Relaxed structures from a DFT study of La in place of Hf at the 180° domain wall on (010) in polar orthorhombic (Pca21) HfO2

They can include metastable forms and reference structures, such as a clean host or a free molecule. Learned potentials proposed many of the starting structures, and made any amorphous part.

The defect with the wall at one place (Hf55LaO112, charge -1), relaxed in r2SCAN+rVV10:
168
Lattice="5.0433 5.2312 0 -5.0433 5.2312 0 0.0001 0.0002 35.0619" pbc="T T T"
O -1.221 1.367 0.234
O -3.742 6.475 0.234
O 1.301 6.474 0.234
O -1.221 6.598 0.234
Hf 0.081 2.793 1.15
Hf -2.441 5.048 1.15
Hf 2.603 5.048 1.15
Hf 0.081 8.024 1.15
O -3.086 3.277 2.103
O 1.957 3.277 2.104
O -0.565 4.564 2.104
O -0.565 9.795 2.104
O -0.556 1.946 2.876
O -3.078 5.895 2.875
O 1.966 5.895 2.876
O -0.556 7.177 2.876
Hf 0.097 0.172 3.833
Hf 0.098 5.403 3.833
Hf -2.424 7.668 3.833
Hf 2.619 7.668 3.833
O -1.164 3.846 4.773
O -3.686 3.994 4.772
O 1.357 3.994 4.773
O -1.164 9.077 4.773
O -1.17 1.229 5.195
O -1.17 6.459 5.195
O -3.692 6.612 5.195
O 1.351 6.612 5.195
Hf 0.092 2.785 6.153
Hf -2.43 5.055 6.153
Hf 2.613 5.055 6.154
Hf 0.092 8.016 6.153
O -3.108 3.292 7.112
O 1.935 3.293 7.114
O -0.588 4.546 7.114
O -0.586 9.778 7.112
O -0.594 1.927 7.845
O -3.119 5.913 7.844
O 1.926 5.913 7.844
O -0.596 7.157 7.844
Hf 0.082 0.167 8.835
Hf 0.083 5.398 8.837
Hf -2.44 7.67 8.836
Hf 2.604 7.672 8.836
O -1.172 3.839 9.772
O -3.692 4 9.764
O 1.349 4 9.768
O -1.174 9.069 9.763
O -1.188 6.452 10.18
O 3.856 6.458 10.181
O -3.708 6.611 10.186
O 1.336 6.613 10.182
Hf 0.08 2.782 11.158
Hf -2.445 5.053 11.162
Hf 2.608 5.054 11.159
Hf 0.08 8.018 11.157
O -3.116 3.284 12.1
O 1.927 3.287 12.099
O -0.602 4.54 12.115
O -0.576 9.794 12.084
O -0.605 1.925 12.843
O 1.9 5.914 12.838
O -0.627 7.14 12.821
O -3.137 5.894 12.855
Hf 0.06 5.412 13.832
Hf -2.48 7.66 13.835
Hf 2.59 7.674 13.841
Hf 0.049 0.154 13.859
O -1.221 9.073 14.642
O 1.313 3.982 14.749
O -1.201 3.862 14.777
O -3.716 3.972 14.778
O -1.199 6.494 15.187
O 3.819 6.481 15.166
O -3.728 6.586 15.228
O 1.318 6.615 15.182
Hf 2.54 5.05 16.144
Hf 0.054 8.025 16.144
Hf 0.073 2.81 16.166
Hf -2.413 5.057 16.169
O 4.356 4.544 16.862
O -0.51 4.646 17.064
O 1.909 3.3 17.156
O -3.204 3.4 17.216
O -0.695 2.09 17.824
O 1.979 5.922 17.899
O -2.812 5.972 17.886
O -0.475 7.29 17.965
La -4.934 5.303 18.795
Hf 0.095 5.415 18.871
Hf -2.401 7.689 18.915
Hf 2.604 7.68 18.916
O -1.13 3.889 19.82
O 1.36 4.01 19.848
O -3.588 3.878 20.003
O -1.221 8.969 20.032
O -1.124 6.438 20.279
O 1.347 6.555 20.283
O -3.597 6.665 20.348
O -1.225 1.355 20.394
Hf 0.108 2.794 21.219
Hf -2.385 5.058 21.247
Hf 2.629 5.058 21.247
Hf 0.137 7.976 21.273
O -0.546 4.563 22.214
O -0.525 9.803 22.222
O -3.061 3.29 22.287
O 1.947 3.319 22.256
O -0.513 1.967 23.021
O -3.049 5.892 23.006
O 1.972 5.9 23.001
O -0.556 7.174 23.01
Hf 0.117 0.18 23.92
Hf 0.108 5.404 23.932
Hf -2.427 7.67 23.926
Hf 2.644 7.661 23.945
O -3.707 3.865 24.892
O 1.332 3.87 24.89
O -1.185 3.98 24.881
O -1.189 9.207 24.871
O -1.149 1.232 25.346
O -1.155 6.47 25.339
O -3.674 6.607 25.341
O 1.364 6.597 25.337
Hf 0.06 2.792 26.234
Hf 2.583 5.047 26.23
Hf -2.465 5.052 26.23
Hf 0.057 8.024 26.227
O -1.819 3.28 27.208
O -4.343 4.563 27.212
O 0.703 4.561 27.214
O -1.819 8.511 27.208
O 0.679 1.951 27.985
O -1.844 5.892 27.985
O 3.199 5.891 27.986
O 0.678 7.183 27.982
Hf 0.025 0.175 28.915
Hf 0.025 5.407 28.914
Hf -2.496 7.668 28.914
Hf 2.546 7.668 28.913
O 1.293 3.853 29.875
O -1.229 3.99 29.873
O 3.814 3.99 29.873
O 1.293 9.084 29.874
O -1.24 1.377 30.307
O -3.76 6.467 30.307
O 1.282 6.467 30.306
O -1.239 6.608 30.307
Hf 0.023 2.79 31.23
Hf -2.498 5.053 31.229
Hf 2.545 5.054 31.229
Hf 0.023 8.021 31.23
O -1.848 3.281 32.196
O -4.369 4.562 32.196
O 0.674 4.562 32.196
O -1.848 8.513 32.196
O 0.676 1.952 32.971
O -1.846 5.891 32.971
O 3.197 5.891 32.971
O 0.676 7.183 32.971
Hf 0.032 0.178 33.913
Hf 0.032 5.41 33.913
Hf -2.489 7.664 33.913
Hf 2.554 7.664 33.913
O -1.189 3.86 34.838
O -3.711 3.982 34.838
O 1.333 3.982 34.838
O -1.189 9.092 34.838
